Relaxed crystal structures

Ni3Cu3Te (P63/mmc), relaxed in r2SCAN:
{"group": "P6_3/mmc", "cell": {"a": 4.092, "c": 12.437}, "sites": [["Ni", "2c", "1/3", "2/3", 0.25], ["Ni", "4f", "1/3", "2/3", 0.0579], ["Cu", "2b", 0, 0, 0.25], ["Cu", "4f", "1/3", "2/3", 0.6549], ["Te", "2a", 0, 0, 0]]}

Ni3Cu3Te (Amm2), relaxed in r2SCAN:
{"group": "Amm2", "cell": {"a": 3.599, "b": 3.589, "c": 30.596}, "sites": [["Te", "2a", 0, 0, 0], ["Ni", "2b", 0.5, 0, 0.0562], ["Ni", "2a", 0, 0, 0.5566], ["Ni", "2a", 0, 0, 0.1108], ["Ni", "2b", 0.5, 0, 0.6111], ["Cu", "2b", 0.5, 0, 0.1671], ["Cu", "2a", 0, 0, 0.667], ["Cu", "2a", 0, 0, 0.2249], ["Cu", "2b", 0.5, 0, 0.7247], ["Cu", "2b", 0.5, 0, 0.2822], ["Cu", "2a", 0, 0, 0.7825], ["Ni", "2a", 0, 0, 0.3392], ["Ni", "2b", 0.5, 0, 0.839], ["Te", "2b", 0.5, 0, 0.3946]]}

Ni3Cu3Te (P3), relaxed in r2SCAN:
{"group": "P3", "cell": {"a": 4.315, "c": 12.545}, "sites": [["Te", "1a", 0, 0, 0], ["Ni", "3d", 0.3424, 0.001, 0.157], ["Cu", "3d", 0.6672, -0.0002, 0.3198], ["Cu", "1a", 0, 0, 0.4857], ["Cu", "1b", "1/3", "2/3", 0.486], ["Cu", "1c", "2/3", "1/3", 0.4846], ["Ni", "3d", 0.3346, 0.0093, 0.6488], ["Te", "1b", "1/3", "2/3", 0.8064]]}

Ni3Cu3Te (C2/m), relaxed in r2SCAN:
{"group": "C2/m", "cell": {"a": 7.593, "b": 3.704, "c": 14.842, "beta": 110.54}, "sites": [["Cu", "4i", 0.1725, 0, 0.0291], ["Cu", "4i", 0.5184, 0, 0.0872], ["Cu", "4i", 0.8632, 0, 0.1442], ["Ni", "4i", 0.2073, 0, 0.1993], ["Ni", "4i", 0.5497, 0, 0.2575], ["Ni", "4i", 0.8973, 0, 0.3146], ["Te", "4i", 0.2523, 0, 0.3789]]}

Ni3Cu3Te (C2/m), relaxed in r2SCAN:
{"group": "C2/m", "cell": {"a": 7.711, "b": 3.635, "c": 41.773, "beta": 91.99}, "sites": [["Cu", "4i", 0.1536, 0, 0.0097], ["Cu", "4i", 0.4611, 0, 0.0291], ["Cu", "4i", 0.7683, 0, 0.0483], ["Cu", "4i", 0.0755, 0, 0.0679], ["Cu", "4i", 0.3826, 0, 0.0872], ["Cu", "4i", 0.6895, 0, 0.1064], ["Cu", "4i", 0.9959, 0, 0.1261], ["Cu", "4i", 0.3037, 0, 0.1452], ["Cu", "4i", 0.6093, 0, 0.164], ["Ni", "4i", 0.9139, 0, 0.1837], ["Ni", "4i", 0.2194, 0, 0.2016], ["Ni", "4i", 0.5199, 0, 0.2191], ["Ni", "4i", 0.8211, 0, 0.2385], ["Ni", "4i", 0.1298, 0, 0.2574], ["Te", "4i", 0.4405, 0, 0.2794], ["Te", "4i", 0.7861, 0, 0.359], ["Ni", "4i", 0.0971, 0, 0.3812], ["Ni", "4i", 0.405, 0, 0.3994], ["Ni", "4i", 0.7074, 0, 0.42], ["Ni", "4i", 0.0152, 0, 0.4382], ["Te", "4i", 0.3261, 0, 0.4605]]}

Ni3Cu3Te (Amm2), relaxed in r2SCAN:
{"group": "Amm2", "cell": {"a": 3.682, "b": 3.68, "c": 54.518}, "sites": [["Ni", "2b", 0.5, 0, 0], ["Ni", "2a", 0, 0, 0.5], ["Ni", "2a", 0, 0, 0.0298], ["Ni", "2b", 0.5, 0, 0.5299], ["Cu", "2b", 0.5, 0, 0.0601], ["Cu", "2a", 0, 0, 0.5601], ["Cu", "2a", 0, 0, 0.0912], ["Cu", "2b", 0.5, 0, 0.5912], ["Cu", "2b", 0.5, 0, 0.1225], ["Cu", "2a", 0, 0, 0.6224], ["Cu", "2a", 0, 0, 0.1538], ["Cu", "2b", 0.5, 0, 0.6538], ["Cu", "2b", 0.5, 0, 0.185], ["Cu", "2a", 0, 0, 0.685], ["Cu", "2a", 0, 0, 0.2162], ["Cu", "2b", 0.5, 0, 0.7162], ["Ni", "2b", 0.5, 0, 0.2462], ["Ni", "2a", 0, 0, 0.7466], ["Ni", "2a", 0, 0, 0.276], ["Ni", "2b", 0.5, 0, 0.776], ["Te", "2b", 0.5, 0, 0.3091], ["Ni", "2a", 0, 0, 0.8106], ["Te", "2a", 0, 0, 0.8573], ["Ni", "2a", 0, 0, 0.388], ["Ni", "2b", 0.5, 0, 0.888], ["Te", "2b", 0.5, 0, 0.4219], ["Ni", "2a", 0, 0, 0.9224], ["Te", "2a", 0, 0, 0.9696]]}

Ni3Cu3Te (C2/m), relaxed in r2SCAN:
{"group": "C2/m", "cell": {"a": 7.676, "b": 3.665, "c": 27.998, "beta": 96.91}, "sites": [["Cu", "4i", 0.1586, 0, 0.0144], ["Cu", "4i", 0.4757, 0, 0.0436], ["Cu", "4i", 0.7927, 0, 0.0726], ["Cu", "4i", 0.1094, 0, 0.1015], ["Cu", "4i", 0.4266, 0, 0.1306], ["Cu", "4i", 0.7429, 0, 0.1591], ["Ni", "4i", 0.0596, 0, 0.1866], ["Ni", "4i", 0.3732, 0, 0.2156], ["Ni", "4i", 0.6922, 0, 0.2442], ["Te", "4i", 0.0148, 0, 0.2764], ["Te", "4i", 0.3938, 0, 0.3969], ["Ni", "4i", 0.7142, 0, 0.4295], ["Ni", "4i", 0.0315, 0, 0.4583], ["Ni", "4i", 0.3435, 0, 0.4873]]}
